Relaxed structures: amorphous Ba50Hf50 oxide

A learned potential made each cell by melting and quenching, and DFT then relaxed it at 0 K.

A cell of the glass, with its volume free (Ba20Hf20O60), relaxed in r2SCAN+rVV10:
100
Lattice="11.9722 0 0 0 11.9722 0 0 0 11.9722" pbc="T T T"
O 2.743 2.462 0.094
Ba 7.03 10.701 0.19
O 7.821 5.535 0.37
O 10.876 5.748 0.429
Ba 3.952 9.406 0.435
Hf 3.924 4.071 0.511
O 9.045 2.987 0.616
O 6.433 8.227 0.662
Hf 9.519 1.078 0.851
Ba 0.428 3.257 0.893
O 2.486 11.47 0.869
Hf 3.846 0.956 1.105
O 11.427 0.82 1.228
O 5.092 2.7 1.317
O 2.29 5.021 1.276
O 4.866 5.685 1.645
O 2.312 7.913 1.754
O 5.274 11.688 1.971
O 8.209 0.422 2.166
O 9.645 8.643 2.25
Ba 7.265 3.552 2.467
Hf 3.105 6.398 2.617
Ba 0.83 11.152 2.802
O 2.898 1.321 2.935
Ba 7.424 7.667 2.975
Ba 11.208 6.956 3.118
Hf 6.547 11.943 3.46
O 1.645 5.802 3.922
O 7.022 10.088 3.864
O 9.761 3.939 4.096
O 7.071 5.362 4.102
O 7.02 1.753 4.287
O 3.886 7.141 4.365
O 0.73 8.587 4.593
Hf 3.208 1.102 4.849
O 5.09 0.07 4.953
O 9.423 6.88 4.954
Ba 9.201 9.715 5.236
O 11.342 11.262 5.239
Ba 9.537 1.579 5.313
Hf 8.633 5.12 5.284
O 2.114 11.412 5.276
Ba 0.154 4.13 5.376
Hf 2.08 7.107 5.505
O 1.776 2.249 5.65
Ba 5.147 9.461 5.627
Ba 5.115 5.047 5.685
O 4.456 2.45 5.844
Hf 0.732 9.983 5.995
O 7.761 0.117 6.302
Hf 6.22 1.453 6.277
O 2.573 8.83 6.415
O 7.202 3.234 6.478
O 0.39 6.473 6.513
O 7.458 5.888 6.881
O 9.657 4.317 7.013
O 2.851 5.853 6.998
O 7.323 8.976 7.129
O 11.091 9.227 7.24
Ba 0.864 0.865 7.439
O 4.316 10.76 7.642
Ba 9.516 7.137 7.733
O 10.531 1.516 7.905
O 0.354 3.957 8.085
Hf 7.462 4.365 8.147
O 1.272 10.318 8.129
Ba 3.345 3.085 8.159
O 5.698 1.275 8.35
Hf 1.133 5.812 8.285
O 4.698 7.932 8.341
O 5.461 4.635 8.409
Hf 3.155 9.316 8.367
Hf 10.334 3.314 8.685
Ba 8.609 11.692 8.673
O 8.341 2.703 9.042
O 1.892 7.796 9.02
Hf 6.711 8.691 8.952
Hf 0.111 8.808 8.96
O 2.824 0.907 9.19
O 11.59 6.822 9.307
Hf 4.418 6.172 9.381
Hf 4.546 11.849 9.357
O 8.986 5.119 9.571
O 2.598 5.219 9.657
O 8.545 8.901 9.684
O 6.179 10.448 9.731
O 6.446 6.811 9.928
O 3.282 10.262 10.129
O 10.912 3.372 10.648
O 11.804 9.489 10.748
Ba 6.616 2.362 10.846
Ba 1.131 11.827 10.84
O 5.125 4.62 11.014
O 8.834 0.243 11.239
O 4.104 7.059 11.182
O 4.959 0.463 11.329
Hf 9.518 4.671 11.477
Ba 1.36 6.842 11.531
Ba 9.725 8.182 11.765
Hf 6.052 6.444 11.897

A cell of the glass, with its volume free (Ba20Hf20O60), relaxed in r2SCAN+rVV10:
100
Lattice="12.0456 0 0 0 12.0456 0 0 0 12.0456" pbc="T T T"
Hf 11.091 8.195 0.114
Ba 11.844 11.762 0.213
O 8.958 8.856 0.314
O 2.929 11.166 0.253
Hf 9.385 5.619 0.636
O 7.566 6.393 0.555
Hf 6.984 8.374 0.576
O 3.659 2.478 0.742
Hf 5.716 2.482 0.75
O 5.067 7.582 0.824
Hf 9.381 2.395 1.009
Ba 2.546 8.754 1.131
O 3.152 5.686 1.216
O 5.342 0.553 1.294
O 1.354 0.968 1.541
O 11.817 9.385 1.495
Hf 3.299 0.567 1.648
O 10.516 6.842 1.64
O 7.538 2.084 1.743
O 1.234 3.849 1.858
O 10.804 1.601 2.039
O 9.238 4.202 2.187
Hf 3.221 3.951 2.305
O 6.93 8.997 2.423
O 5.432 3.745 2.467
Hf 0.485 2.228 2.829
Ba 0.615 6.316 2.978
Ba 5.588 6.333 3.024
Ba 9.41 8.769 3.152
O 2.813 2.176 3.379
O 3.426 11.604 3.409
Hf 7.162 3.06 3.566
Ba 6.195 11.442 3.725
O 3.289 5.083 3.935
O 11.611 3.731 3.979
O 0.507 0.646 4.256
Hf 9.767 4.496 4.296
O 7.431 4.892 4.385
O 10.137 6.424 4.361
O 8.875 2.569 4.454
O 6.103 1.911 4.672
Hf 2.369 0.755 4.85
O 1.098 7.527 5.098
O 8.262 8.884 5.601
Ba 10.578 1.232 5.754
Ba 4.314 3.471 5.772
O 8.453 11.865 5.844
O 1.9 2.315 5.988
Ba 1.047 4.899 6.077
O 5.719 10.734 6.123
Ba 2.664 9.193 6.184
O 10.195 4.161 6.279
Ba 10.862 8.038 6.274
Ba 7.19 6.669 6.452
O 2.995 11.806 6.482
Hf 7.7 10.347 6.874
Ba 7.478 1.972 7.033
O 4.973 1.741 7.506
O 0.37 9.681 7.547
Hf 4.814 11.813 7.614
O 2.861 4.435 7.766
O 3.916 7.512 7.833
O 5.727 4.743 7.894
O 11.665 6.253 7.898
Hf 10.288 4.805 8.113
O 6.716 8.731 8.091
O 9.497 10.094 8.081
O 8.719 6.05 8.268
O 6.771 11.715 8.341
Ba 1.491 1.557 8.389
Hf 4.124 5.706 8.533
O 4.049 10.136 8.589
O 10.978 0.619 8.65
Hf 11.317 10.618 8.826
O 9.096 3.165 8.859
O 11.703 3.604 8.97
Hf 5.171 8.62 9.339
Ba 1.228 7.645 9.395
O 3.805 0.401 9.564
Ba 8.764 8.196 9.679
Ba 4.301 2.76 9.776
O 1.123 11.126 9.826
Hf 10.548 2.16 9.964
O 5.442 6.673 9.997
Ba 7.371 4.638 10.059
O 3.04 5.506 10.294
Hf 2.974 10.812 10.315
O 11.134 9.336 10.387
O 3.37 8.81 10.668
Ba 7.265 11.829 10.824
O 0.206 1.988 10.925
O 6.367 9.306 10.9
O 6.455 2.158 10.984
O 10.215 6.451 11.066
Ba 0.757 4.516 11.387
O 9.505 1.093 11.479
O 9.831 3.793 11.667
Hf 4.38 6.051 11.721
O 5.396 4.413 11.835
O 0.825 7.322 11.89

A cell of the glass, with its volume free (Ba20Hf20O60), relaxed in r2SCAN+rVV10:
100
Lattice="12.0485 0 0 0 12.0485 0 0 0 12.0485" pbc="T T T"
Ba 0.037 10.936 0.194
O 1.917 3.413 0.416
Ba 6.771 0.031 0.539
O 11.03 4.612 0.604
O 8.434 7.523 0.576
O 11.631 1.582 0.864
Ba 3.907 4.985 0.872
Ba 2.988 1.105 1.305
O 2.413 10.764 1.285
O 6.068 8.428 1.432
O 8.568 10.125 1.396
Hf 0.233 3.431 1.451
O 8.749 1.432 1.586
Ba 8.106 4.53 1.694
Ba 11.531 7.068 1.877
O 5.314 1.723 2.343
Ba 3.855 9.01 2.343
O 2.678 6.79 2.371
Hf 7.869 8.472 2.429
Hf 10.439 1.071 2.545
O 11.402 11.408 2.764
O 0.909 4.643 2.925
O 11.291 2.752 3.292
O 9.719 8.066 3.345
O 10.019 5.288 3.414
O 7.473 6.618 3.402
O 3.868 4.501 3.599
O 2.821 1.671 3.834
Hf 4.593 2.615 3.927
O 7.348 9.823 3.89
Hf 2.266 5.793 4.021
Ba 7.077 0.452 4.058
Ba 1.593 11.432 4.191
O 0.368 6.73 4.256
O 9.566 0.735 4.399
Hf 11.514 4.49 4.451
O 6.469 3.195 4.581
Hf 9.057 6.572 4.71
Ba 10.034 10.155 4.737
O 4.689 9.219 4.785
Ba 5.648 5.925 5.11
O 1.203 4.599 5.632
O 4.9 1.463 5.684
O 2.862 6.895 5.654
O 8.297 8.138 5.738
O 1.473 9.151 5.674
Hf 6.573 9.284 5.766
O 0.207 0.768 5.931
O 8.078 5.254 5.956
Hf 10.324 1.405 6.1
O 10.733 5.965 6.085
Hf 0.369 7.499 6.134
O 10.942 3.41 6.167
O 6.38 11.229 6.163
Hf 3.405 8.863 6.317
Ba 2.36 2.265 6.384
Hf 6.327 2.841 6.614
O 3.198 10.964 6.555
O 8.518 2.416 6.668
O 4.78 4.079 6.731
O 11.098 8.817 6.685
O 5.323 7.919 6.841
Hf 4.774 11.998 7.245
O 10.037 11.942 7.292
Hf 8.947 4.312 7.478
Hf 0.106 4.658 7.482
O 7.168 9.317 7.778
Ba 0.355 10.924 7.779
O 0.705 6.525 7.886
O 6.19 1.325 7.986
Ba 9.176 8.038 8.128
O 7.13 3.79 8.316
Ba 3.523 5.71 8.264
O 1.612 3.809 8.362
O 3.471 8.593 8.357
O 3.688 1.208 8.534
O 10.665 4.08 8.718
Ba 7.957 11.592 8.715
Hf 5.538 8.695 8.837
O 5.233 10.777 8.801
O 8.544 5.753 8.902
O 6.058 6.785 9.562
Hf 5.332 1.871 9.807
Hf 6.881 4.934 10.028
O 0.975 11.834 10.075
Ba 1.787 2.105 10.169
O 5.075 3.82 10.164
O 7.684 8.915 10.437
Ba 3.246 10.631 10.437
O 7.099 1.348 10.578
Ba 10.357 5.914 10.659
O 4.953 8.769 10.905
O 9.494 11.245 10.943
Ba 9.583 1.992 11.03
O 8.349 4.256 11.189
O 4.372 0.903 11.25
Hf 6.48 7.681 11.65
O 10.947 8.545 11.581
Hf 9.18 9.434 11.682
O 6.184 5.722 11.992

A cell of the glass, with its volume free (Ba20Hf20O60), relaxed in r2SCAN+rVV10:
100
Lattice="12.0245 0 0 0 12.0245 0 0 0 12.0245" pbc="T T T"
Hf 7.911 10.518 0.017
Ba 2.874 8.632 0.092
O 11.786 3.843 0.267
O 6.225 2.721 0.662
O 7.901 4.98 0.718
O 8.77 2.27 0.866
O 10.828 6.459 0.959
Hf 1.31 2.822 1.137
O 7.996 8.895 1.14
O 3.072 3.669 1.3
Hf 7.129 1.174 1.598
O 1.129 0.925 1.684
Hf 0.956 10.925 1.702
O 8.335 11.595 1.693
O 1.236 8.835 2.207
Ba 9.937 4.298 2.257
O 11.163 11.004 2.256
Ba 1.655 5.858 2.405
Ba 5.529 4.27 2.515
O 4.019 8.426 2.464
Ba 10.466 8.596 2.55
O 5.655 0.305 2.728
O 0.667 3.488 2.952
Ba 6.2 9.734 2.965
O 2.428 10.994 3.158
O 7.357 2.205 3.524
Hf 2.655 9.093 3.717
Ba 9.962 0.486 3.96
Ba 2.275 1.263 4.168
O 11.458 6.364 4.251
O 4.583 2.718 4.397
Hf 5.788 1.165 4.556
O 2.474 7.134 4.559
O 9.625 3.474 4.723
O 7.003 5.07 4.68
O 9.75 9.86 4.766
O 7.219 8.44 5.112
O 0.715 9.194 5.14
O 6.687 11.254 5.257
O 0.015 1.022 5.387
Hf 7.811 3.44 5.379
O 4.018 9.498 5.365
Hf 0.7 7.152 5.461
Ba 11.958 3.712 5.601
Ba 5.129 6.702 5.729
O 4.301 0.374 5.83
Ba 9.041 6.589 5.863
Hf 8.077 9.903 6.026
O 6.84 1.872 6.196
Hf 11.057 9.849 6.36
Hf 5.025 10.729 6.543
O 9.943 11.662 6.701
O 1.273 5.817 6.876
O 11.684 7.95 7.124
Hf 11.618 0.798 7.336
O 9.427 9.099 7.312
Ba 4.272 2.561 7.429
O 8.077 4.081 7.422
O 10.555 5.337 7.44
O 10.352 2.393 7.495
Ba 2.332 9.029 7.527
O 1.351 2.036 7.601
O 5.138 4.964 7.65
O 6.728 10.09 7.647
O 7.323 6.934 7.725
O 0.272 10.817 7.709
O 4.604 7.98 7.991
Ba 8.06 0.881 8.314
Hf 0.01 6.38 8.41
O 4.131 10.738 8.382
Hf 9.759 3.917 8.668
Hf 6.766 5.142 8.754
Hf 6.332 8.268 8.769
O 5.544 0.909 9.203
O 1.484 7.489 9.275
O 11.797 1.08 9.421
O 2.853 3.538 9.399
Hf 1.031 2.808 9.453
O 11.866 4.476 9.543
Ba 3.533 5.902 9.624
Ba 11.164 9.441 9.876
Ba 1.929 11.703 9.869
O 8.553 4.985 9.951
O 6.104 6.701 10.04
O 9.081 2.498 10.095
O 6.186 3.758 10.131
O 10.912 6.915 10.1
Hf 5.387 11.201 10.09
O 6.678 9.594 10.424
O 9.447 10.83 10.928
O 1.585 1.973 11.205
O 3.877 11.008 11.248
Ba 4.287 2.25 11.256
Hf 7.771 3.498 11.444
Hf 11.852 5.72 11.501
Ba 8.439 7.014 11.496
Ba 10.644 0.976 11.755
O 0.89 10.399 11.775
O 6.535 12.018 11.776
O 1.639 6.264 11.902

A cell of the glass, with its volume free (Ba20Hf20O60), relaxed in r2SCAN+rVV10:
100
Lattice="11.9468 0 0 0 11.9468 0 0 0 11.9468" pbc="T T T"
O 7.171 2.359 0.004
Hf 8.007 0.517 0.235
O 10.977 6.479 0.42
Ba 3.939 6.996 0.662
Hf 6.494 4.12 0.79
O 11.349 10.566 0.945
Hf 11.162 8.542 1.051
O 6.065 11.843 1.053
O 4.032 9.731 1.158
O 9.521 1.59 1.413
Hf 1.165 2.279 1.54
O 11.495 3.395 1.657
O 8.692 11.281 1.71
O 9.285 8.461 1.785
O 5.152 2.969 1.88
O 5.642 5.518 2.049
O 6.495 9.305 1.955
O 8.2 3.96 2.053
O 3.669 0.291 2.27
O 0.879 0.436 2.254
Hf 10.604 11.887 2.273
O 0.539 8.185 2.379
O 2.366 3.471 2.515
Ba 0.683 5.661 2.598
Hf 5.091 10.803 2.566
Ba 7.865 6.488 2.929
Hf 9.798 3.004 2.954
Hf 4.155 4.38 2.98
Hf 8.202 9.817 3.048
O 3.225 6.139 3.074
O 10.858 1.457 3.736
O 10.062 10.643 3.703
Hf 2.293 11.794 3.742
Ba 6.459 1.858 3.835
O 10.463 4.758 3.898
O 6.699 11.045 4.074
O 4.083 10.674 4.381
Ba 2.965 8.217 4.516
O 8.488 8.518 4.51
O 1.286 10.33 4.583
O 8.684 2.886 4.726
O 4.861 3.827 4.702
Ba 11.178 8.444 4.75
O 2.309 1.229 5.046
O 0.956 6.564 5.272
O 7.728 5.666 5.465
Ba 0.483 3.004 5.613
Hf 9.391 4.702 5.57
Hf 5.623 10.571 5.935
Ba 10.32 11.914 5.906
O 5.672 8.616 5.986
Ba 5.378 5.872 6.314
O 5.658 0.735 6.607
Ba 3.761 2.578 6.706
O 10.235 6.204 6.744
O 3.178 7.189 6.978
Ba 8.218 8.136 7.028
O 0.232 1.194 7.139
O 10.097 3.624 7.144
Hf 1.455 6.361 7.135
O 11.324 9.481 7.077
Ba 1.637 11.089 7.109
O 4.129 10.607 7.346
O 1.891 4.473 7.44
Ba 7.633 2.401 7.577
O 6.829 10.485 7.815
O 9.214 0.495 7.999
O 5.608 4.072 8.235
Hf 10.142 5.211 8.514
Hf 5.066 0.025 8.606
O 6.577 6.759 8.743
Ba 4.601 8.476 8.691
O 0.737 7.376 8.758
O 3.712 1.376 8.98
Hf 11.33 9.103 9.009
O 8.435 4.421 9.194
O 9.389 9.607 9.234
Hf 8.223 11.294 9.237
Ba 11.393 1.28 9.411
O 0.45 10.733 9.436
O 6.682 0.762 9.499
O 10.21 6.987 9.501
Hf 6.54 5.062 9.689
O 11.583 4.626 9.796
Ba 2.646 3.905 9.936
O 4.57 10.81 10.312
O 9.266 0.557 10.673
Hf 0.141 6.511 10.677
O 5.123 4.454 11.138
Ba 8.34 7.905 11.102
O 5.671 8.169 11.121
O 0.058 8.556 11.097
O 7.496 10.575 11.137
O 1.909 5.945 11.322
O 1.689 1.966 11.65
Ba 9.656 3.782 11.645
O 7.581 5.408 11.563
Ba 4.523 1.516 11.757
Hf 5.676 9.982 11.781
Ba 1.699 10.804 11.754

A cell of the glass, with its volume free (Ba20Hf20O60), relaxed in r2SCAN+rVV10:
100
Lattice="11.9701 0 0 0 11.9701 0 0 0 11.9701" pbc="T T T"
O 2.185 11.731 0.169
O 7.048 4.112 0.484
Ba 6.777 6.765 0.549
Ba 7.006 1.193 0.628
O 2.53 5.672 0.552
O 4.087 7.969 0.668
O 10.767 11.434 0.807
Hf 11.494 7.25 0.855
Hf 3.523 0.91 0.97
Hf 9.281 9.884 0.962
O 10.334 2.345 1.137
Ba 0.414 3.965 1.277
O 4.949 2.652 1.725
Ba 1.085 10.206 1.745
O 7.958 8.566 1.764
O 10.79 8.916 1.991
O 8.147 11.238 1.97
O 2.313 2.225 2.107
Hf 3.289 6.705 2.144
O 4.7 11.799 2.099
O 4.884 5.358 2.176
Hf 6.605 4.039 2.453
O 11.076 6.084 2.482
O 1.585 7.716 2.843
Ba 5.915 9.681 2.835
Hf 3.74 3.607 3.034
Ba 9.92 0.652 3.117
O 7.653 2.438 3.061
O 7.618 5.607 3.103
O 2.522 5.132 3.36
O 0.548 11.964 3.545
O 4.1 7.924 3.656
Ba 9.494 7.754 3.801
Ba 9.585 4.149 3.923
Hf 1.403 1.714 4.046
O 0.048 3.093 4.029
O 5.373 3.773 4.253
Ba 5.71 1.113 4.364
O 3.294 2.272 4.512
Hf 2.291 8.421 4.6
O 2.496 10.354 4.822
Ba 0.768 5.402 5.11
Ba 5.643 6.275 5.069
O 6.5 9.601 5.424
O 10.564 11.279 5.384
O 0.361 8.77 5.533
Hf 0.61 11.081 5.462
O 1.252 1.002 5.913
O 8.139 4.147 6.043
O 10.366 6.2 6.021
O 3.025 7.507 6.161
O 9.479 8.977 6.314
Ba 3.979 3.321 6.823
O 7.492 6.915 6.91
Hf 7.479 8.901 6.94
Ba 4.17 10.22 6.943
Hf 11.152 7.787 7.108
O 5.257 0.751 7.178
O 2.043 4.761 7.195
Hf 10.18 10.719 7.278
Hf 8.972 5.345 7.37
O 0.209 11.104 7.444
O 4.749 5.83 7.6
O 9.189 0.45 7.788
Ba 7.47 2.476 7.79
O 0.793 7.009 7.823
Hf 2.806 6.505 7.966
Ba 11.656 1.751 8.096
O 10.012 3.856 8.236
O 5.876 8.612 8.169
O 8.424 9.988 8.457
O 9.925 6.844 8.635
O 10.904 9.197 8.598
Hf 6.21 6.579 8.8
O 7.479 4.998 8.851
O 4.988 2.805 9.039
Hf 4.914 0.824 9.242
O 3.713 11.216 9.221
O 2.992 8.211 9.335
Ba 0.139 5.036 9.456
Hf 8.689 11.745 9.709
O 6.679 0.126 9.802
O 2.579 5.594 9.818
Hf 9.335 8.457 9.826
Ba 1.211 10.252 9.864
O 10.739 11.78 9.902
O 7.581 7.593 10.07
O 5.059 6.591 10.45
Ba 5.449 9.561 10.505
O 11.958 2.461 10.659
O 8.922 1.508 10.784
Ba 9.102 4.198 10.946
O 8.509 10.201 11.034
Hf 2.913 7.143 11.079
Ba 4.503 4.037 11.169
O 4.55 1.282 11.293
Hf 10.795 1.144 11.581
O 10.095 8.204 11.62
O 11.141 5.654 11.701
O 1.154 8.039 11.775
